Relaxed structures from a DFT study of a free-standing (101) film of 8 cation layers cut from polar orthorhombic (Pca21) HfO2; polar axis c, with 1 H2O taken up on each face and 1 × (H⁺ taken off on the positive face and H⁺ added on the negative face) per 36 Å² cell

They can include metastable forms, forms that only their symmetry keeps from distorting, and reference structures, such as a clean host or a free molecule. Many lattices were held, and may come from another functional. Learned potentials proposed many of the starting structures, and made any amorphous part.

A film (4 H, 16 Hf and 34 O atoms), relaxed in r2SCAN+rVV10:
54
Lattice="5.0147 0 0 0 7.2581 0 0 0 30.3" pbc="T T F"
H 4.049 1.495 7
O 1.783 5.987 7.294
O 4.373 1.091 7.809
O 2.01 2.34 8.041
Hf 1.26 0.407 8.339
Hf 1.22 4.338 8.267
O 4.325 3.928 8.441
O 0.511 6.068 9.441
Hf 3.64 2.308 9.635
O 2.74 0.204 9.826
O 2.239 4.034 9.972
O 0.403 1.416 10.092
Hf 3.764 5.577 10.252
O 4.586 3.911 11.037
Hf 1.366 0.344 11.613
O 2.762 2.031 11.628
Hf 1.362 3.668 11.945
O 2.307 5.616 11.857
O 4.596 6.626 11.871
O 0.451 1.964 12.741
O 2.286 0.187 13.538
Hf 3.673 5.7 13.516
O 2.729 3.683 13.641
O 0.4 4.649 13.614
Hf 3.684 1.801 13.686
O 4.609 0.091 14.52
Hf 1.34 3.797 15.294
O 4.632 2.737 15.402
O 2.705 5.546 15.366
O 2.296 1.821 15.462
Hf 1.342 7.199 15.527
O 0.369 5.45 16.268
Hf 3.672 1.935 17.094
O 0.364 0.828 17.226
O 2.307 3.676 17.179
Hf 3.671 5.296 17.316
O 2.731 7.199 17.275
O 4.654 3.572 18.093
Hf 1.355 0.067 18.916
O 2.652 1.804 18.958
O 2.217 5.361 19.036
O 4.632 6.171 19.047
Hf 1.366 3.434 19.202
O 0.32 1.672 19.903
Hf 3.586 5.479 20.623
O 2.833 3.533 20.813
O 2.358 7.223 20.803
O 0.362 4.39 20.893
Hf 3.661 1.605 20.956
H 0.324 3.79 21.666
O 4.552 6.963 21.798
H 0.501 6.914 21.873
O 4.357 2.405 22.666
H 4.804 1.839 23.3

A film (4 H, 16 Hf and 34 O atoms), relaxed in r2SCAN+rVV10:
54
Lattice="5.0147 0 0 0 7.2581 0 0 0 30.6" pbc="T T F"
H 4.046 1.495 6.984
O 1.78 5.989 7.279
O 4.37 1.092 7.794
O 2.007 2.341 8.028
Hf 1.257 0.409 8.326
Hf 1.218 4.34 8.252
O 4.323 3.929 8.424
O 0.509 6.07 9.428
Hf 3.637 2.31 9.618
O 2.738 0.205 9.812
O 2.238 4.036 9.957
O 0.4 1.417 10.077
Hf 3.762 5.58 10.239
O 4.585 3.911 11.019
Hf 1.363 0.344 11.599
O 2.76 2.034 11.613
O 2.304 5.615 11.843
Hf 1.359 3.67 11.928
O 4.592 6.629 11.859
O 0.449 1.966 12.724
O 2.284 0.188 13.52
Hf 3.665 5.703 13.507
O 2.729 3.684 13.628
O 0.396 4.655 13.595
Hf 3.681 1.799 13.664
O 4.607 0.092 14.508
Hf 1.339 3.801 15.27
O 2.291 1.811 15.444
O 4.637 2.726 15.38
O 2.696 5.56 15.356
Hf 1.331 7.193 15.523
O 0.351 5.438 16.26
Hf 3.673 1.915 17.054
O 2.305 3.698 17.133
O 0.37 0.806 17.224
Hf 3.67 5.304 17.336
O 2.749 7.198 17.287
O 4.619 3.531 18.073
Hf 1.38 0.05 18.937
O 2.634 1.885 18.9
O 2.198 5.336 19.046
Hf 1.322 3.437 19.12
O 4.695 6.086 19.097
O 0.334 1.551 19.895
O 2.638 0.072 20.679
Hf 3.582 5.462 20.697
O 0.053 3.921 20.824
Hf 3.648 1.868 20.86
O 2.568 3.601 20.896
H 0.648 3.974 21.583
O 4.451 6.064 22.347
O 4.088 1.639 22.762
H 4.373 6.925 22.781
H 3.818 1.974 23.616

A film (4 H, 16 Hf and 34 O atoms), relaxed in r2SCAN+rVV10:
54
Lattice="5.0147 0 0 0 7.2581 0 0 0 30.2" pbc="T T F"
H 4.049 1.486 6.978
O 1.783 5.977 7.272
O 4.371 1.081 7.787
O 2.008 2.33 8.018
Hf 1.219 4.328 8.244
Hf 1.259 0.397 8.317
O 4.324 3.918 8.418
O 0.51 6.058 9.419
Hf 3.639 2.298 9.612
O 2.739 0.194 9.803
O 2.238 4.024 9.949
O 0.402 1.406 10.07
Hf 3.763 5.567 10.228
O 4.584 3.901 11.014
Hf 1.365 0.334 11.591
O 2.761 2.021 11.606
O 2.306 5.606 11.834
O 4.595 6.616 11.848
Hf 1.36 3.658 11.922
O 0.45 1.955 12.718
O 2.285 0.177 13.515
Hf 3.672 5.691 13.493
O 2.728 3.674 13.617
O 0.398 4.639 13.589
Hf 3.683 1.791 13.663
O 4.607 0.082 14.498
Hf 1.338 3.787 15.269
O 2.703 5.536 15.342
O 2.296 1.811 15.436
O 4.63 2.728 15.38
Hf 1.341 7.191 15.506
O 0.369 5.441 16.242
Hf 3.671 1.925 17.073
O 0.368 0.828 17.207
O 2.305 3.66 17.154
Hf 3.669 5.284 17.287
O 2.73 7.192 17.253
O 4.652 3.562 18.072
Hf 1.354 0.058 18.899
O 2.661 1.795 18.947
O 2.214 5.349 19
O 4.635 6.16 19.005
Hf 1.369 3.42 19.175
O 0.33 1.67 19.905
Hf 3.586 5.473 20.581
O 2.825 3.533 20.801
O 2.358 7.203 20.77
Hf 3.661 1.586 20.945
O 0.362 4.376 20.862
H 0.364 3.77 21.623
O 4.552 6.934 21.742
H 0.491 6.911 21.897
O 4.288 2.275 22.71
H 3.827 2.941 23.222
